Relaxed structures from a DFT study of one Sc atom on free-standing pristine monolayer h-BN

They can include metastable forms and reference structures, such as a clean host or a free molecule. Learned potentials proposed many of the starting structures, and made any amorphous part.

A slab (B36N36Sc, net moment 1 μB), relaxed in r2SCAN+rVV10:
73
Lattice="14.9964 0 0 -7.4982 12.9873 0 0 0 14" pbc="T T F"
N -0.001 2.904 5.94
B -1.252 3.616 5.947
B 1.25 3.616 5.946
N -1.252 5.056 5.939
N 1.25 5.056 5.939
B -2.502 5.774 5.945
B -0.001 5.776 5.937
B 2.499 5.774 5.944
N -2.5 7.216 5.942
N -0.001 7.217 5.935
N 2.498 7.216 5.941
B -3.749 7.935 5.946
B -1.251 7.937 5.937
B 1.248 7.937 5.936
B 3.747 7.935 5.945
N -3.747 9.377 5.94
N -1.25 9.379 5.935
N 1.247 9.379 5.935
N 3.744 9.377 5.939
B -4.994 10.097 5.947
B -2.498 10.1 5.937
B -0.001 10.101 5.936
B 2.496 10.1 5.937
B 4.991 10.097 5.947
N -4.985 11.536 5.94
N -2.496 11.543 5.938
N -0.001 11.544 5.94
N 2.493 11.543 5.939
N 4.982 11.536 5.941
B -3.743 12.263 5.946
B -1.249 12.266 5.944
B 1.246 12.266 5.944
B 3.74 12.263 5.947
N 1.249 0.722 5.985
N 3.75 0.721 5.961
N 6.248 0.722 5.952
N 8.746 0.722 5.953
N 11.244 0.721 5.963
N 13.745 0.722 5.985
B 2.506 1.448 5.978
B 4.999 1.444 5.96
B 7.497 1.444 5.956
B 9.994 1.444 5.96
B 12.487 1.448 5.979
B -0.001 1.466 5.986
N 2.499 2.889 5.962
N 4.998 2.887 5.963
N 7.497 2.887 5.963
N 9.996 2.887 5.965
N 12.495 2.889 5.963
B 3.749 3.609 5.96
B 6.248 3.608 5.964
B 8.746 3.608 5.965
B 11.245 3.609 5.961
N 3.748 5.052 5.953
N 6.247 5.051 5.963
N 8.747 5.051 5.964
N 11.246 5.052 5.954
B 4.998 5.772 5.957
B 7.497 5.772 5.965
B 9.996 5.772 5.958
N 4.997 7.215 5.953
N 7.497 7.215 5.965
N 9.997 7.215 5.954
B 6.247 7.935 5.961
B 8.747 7.935 5.962
N 6.246 9.378 5.964
N 8.748 9.378 5.964
B 7.497 10.092 5.98
N 7.497 11.544 5.986
B -6.231 12.255 5.986
B 6.228 12.255 5.986
Sc -0.001 0.002 8.065

A slab (B36N36Sc, net moment 1 μB), relaxed in r2SCAN+rVV10:
73
Lattice="14.9964 0 0 -7.4982 12.9873 0 0 0 14" pbc="T T F"
N 3.746 0.703 5.945
N 6.235 0.71 5.936
N 8.729 0.711 5.935
N 11.224 0.71 5.936
N 13.713 0.703 5.945
B 4.988 1.43 5.948
B 7.482 1.433 5.941
B 9.977 1.433 5.941
B 12.471 1.43 5.948
N 1.231 5.058 5.946
B -0.019 5.77 5.949
B 2.482 5.77 5.949
N -0.02 7.21 5.938
N 2.482 7.21 5.938
B -1.269 7.929 5.941
B 1.231 7.93 5.934
B 3.732 7.929 5.942
N -1.268 9.37 5.935
N 1.231 9.371 5.928
N 3.73 9.37 5.936
B -2.517 10.089 5.941
B -0.018 10.092 5.93
B 2.481 10.092 5.93
B 4.979 10.089 5.941
N -2.514 11.531 5.937
N -0.017 11.534 5.928
N 2.48 11.534 5.928
N 4.977 11.531 5.936
B -3.761 12.251 5.948
B -1.266 12.255 5.933
B 1.231 12.256 5.929
B 3.728 12.254 5.933
B 6.224 12.251 5.948
N 1.231 0.711 5.992
B -0.038 1.422 5.993
B 2.5 1.422 5.993
N -0.019 2.877 5.992
N 2.482 2.877 5.992
N 4.982 2.876 5.965
N 7.481 2.877 5.95
N 9.978 2.877 5.95
N 12.477 2.876 5.965
B -1.276 3.603 5.984
B 1.231 3.62 5.993
B 3.739 3.603 5.984
B 6.232 3.598 5.96
B 8.73 3.599 5.954
B 11.227 3.598 5.96
N -1.269 5.043 5.965
N 3.731 5.043 5.966
N 6.231 5.041 5.964
N 8.73 5.041 5.961
N 11.228 5.041 5.963
B -2.519 5.764 5.96
B 4.982 5.764 5.961
B 7.48 5.763 5.962
B 9.979 5.763 5.962
N -2.518 7.206 5.951
N 4.981 7.206 5.951
N 7.48 7.205 5.961
N 9.979 7.205 5.961
B -3.768 7.927 5.954
B 6.231 7.927 5.955
B 8.73 7.926 5.962
N -3.767 9.369 5.95
N 6.23 9.369 5.95
N 8.73 9.369 5.963
B -5.017 10.09 5.96
B 7.479 10.09 5.96
N -5.016 11.533 5.964
N 7.478 11.533 5.965
B -6.267 12.246 5.983
Sc 1.231 2.153 8.072

A slab (B36N36Sc, net moment 1 μB), relaxed in r2SCAN+rVV10:
73
Lattice="14.9964 0 0 -7.4982 12.9873 0 0 0 14" pbc="T T F"
N 3.75 0.722 5.735
N 6.247 0.723 5.704
N 8.745 0.723 5.699
N 11.243 0.723 5.703
N 13.742 0.722 5.727
B 5 1.445 5.723
B 7.496 1.445 5.705
B 9.993 1.445 5.702
B 12.489 1.446 5.712
N -0.004 2.889 5.727
N 2.497 2.893 5.75
N 4.996 2.888 5.729
N 7.495 2.888 5.711
N 9.994 2.887 5.704
N 12.493 2.887 5.708
B -1.257 3.612 5.712
B 1.247 3.615 5.732
B 3.749 3.613 5.733
B 6.246 3.61 5.72
B 8.744 3.609 5.709
B 11.242 3.61 5.705
N -1.254 5.052 5.702
N 1.246 5.054 5.713
N 3.746 5.054 5.719
N 6.245 5.052 5.718
N 8.744 5.052 5.711
N 11.244 5.052 5.703
B -2.504 5.774 5.702
B -0.004 5.775 5.705
B 2.497 5.775 5.714
B 4.996 5.774 5.717
B 7.495 5.773 5.716
B 9.994 5.773 5.708
N -2.503 7.216 5.699
N -0.004 7.217 5.699
N 2.496 7.217 5.707
N 4.995 7.217 5.713
N 7.495 7.216 5.718
N 9.994 7.216 5.71
B -3.753 7.937 5.704
B -1.254 7.938 5.697
B 1.246 7.938 5.702
B 3.746 7.938 5.71
B 6.245 7.937 5.717
B 8.744 7.937 5.72
N -3.752 9.38 5.703
N -1.253 9.381 5.694
N 1.246 9.381 5.698
N 3.745 9.381 5.707
N 6.244 9.379 5.719
N 8.744 9.38 5.728
B -5.001 10.098 5.722
B -2.502 10.101 5.698
B -0.004 10.102 5.695
B 2.495 10.102 5.702
B 4.994 10.101 5.715
B 7.493 10.097 5.733
N -4.999 11.542 5.735
N -2.502 11.545 5.697
N -0.003 11.546 5.694
N 2.496 11.546 5.699
N 4.994 11.545 5.713
B -3.748 12.264 5.723
B -1.252 12.267 5.699
B 1.246 12.267 5.698
B 3.744 12.267 5.706
B 6.241 12.263 5.732
B -0.018 1.453 5.77
B 2.51 1.454 5.807
N 7.49 11.542 5.75
B -6.254 12.25 5.807
N 1.245 0.723 5.86
Sc 1.411 0.633 8.306

A slab (B36N36Sc, net moment 1 μB), relaxed in r2SCAN+rVV10:
73
Lattice="14.9964 0 0 -7.4982 12.9873 0 0 0 14" pbc="T T F"
N 6.24 0.724 5.719
N 8.738 0.724 5.714
N 11.235 0.724 5.719
B 4.994 1.447 5.734
B 7.49 1.446 5.718
B 9.986 1.446 5.718
B 12.482 1.447 5.734
N -0.011 2.893 5.736
N 2.49 2.893 5.735
N 4.99 2.889 5.73
N 7.489 2.889 5.719
N 9.987 2.889 5.719
N 12.486 2.889 5.73
B -1.263 3.613 5.723
B 1.24 3.615 5.724
B 3.742 3.613 5.723
B 6.24 3.611 5.721
B 8.738 3.61 5.717
B 11.236 3.611 5.721
N -1.261 5.054 5.704
N 1.24 5.054 5.698
N 3.74 5.054 5.704
N 6.239 5.053 5.711
N 8.738 5.053 5.713
N 11.237 5.053 5.711
B -2.51 5.775 5.706
B -0.011 5.776 5.699
B 2.49 5.776 5.699
B 4.99 5.775 5.705
B 7.488 5.774 5.71
B 9.987 5.774 5.71
N -2.51 7.218 5.699
N -0.01 7.218 5.694
N 2.49 7.218 5.694
N 4.989 7.218 5.7
N 7.488 7.217 5.705
N 9.987 7.217 5.705
B -3.759 7.938 5.703
B -1.26 7.939 5.698
B 1.24 7.939 5.696
B 3.739 7.939 5.698
B 6.238 7.938 5.703
B 8.738 7.937 5.706
N -3.759 9.382 5.703
N -1.26 9.382 5.7
N 1.24 9.382 5.698
N 3.739 9.382 5.7
N 6.238 9.382 5.703
N 8.738 9.382 5.709
B -5.008 10.099 5.712
B -2.509 10.102 5.706
B -0.01 10.103 5.702
B 2.489 10.103 5.702
B 4.988 10.102 5.706
B 7.487 10.099 5.713
N -5.008 11.546 5.728
N -2.508 11.546 5.713
N -0.01 11.546 5.707
N 2.489 11.546 5.708
N 4.987 11.546 5.714
N 7.487 11.546 5.728
B -3.754 12.266 5.733
B -1.258 12.268 5.715
B 1.24 12.268 5.71
B 3.737 12.268 5.715
B 6.233 12.267 5.733
N 3.745 0.722 5.75
N 13.731 0.722 5.75
B -0.026 1.453 5.807
B 2.505 1.453 5.808
B -6.259 12.251 5.77
N 1.24 0.723 5.86
Sc 1.255 0.912 8.306
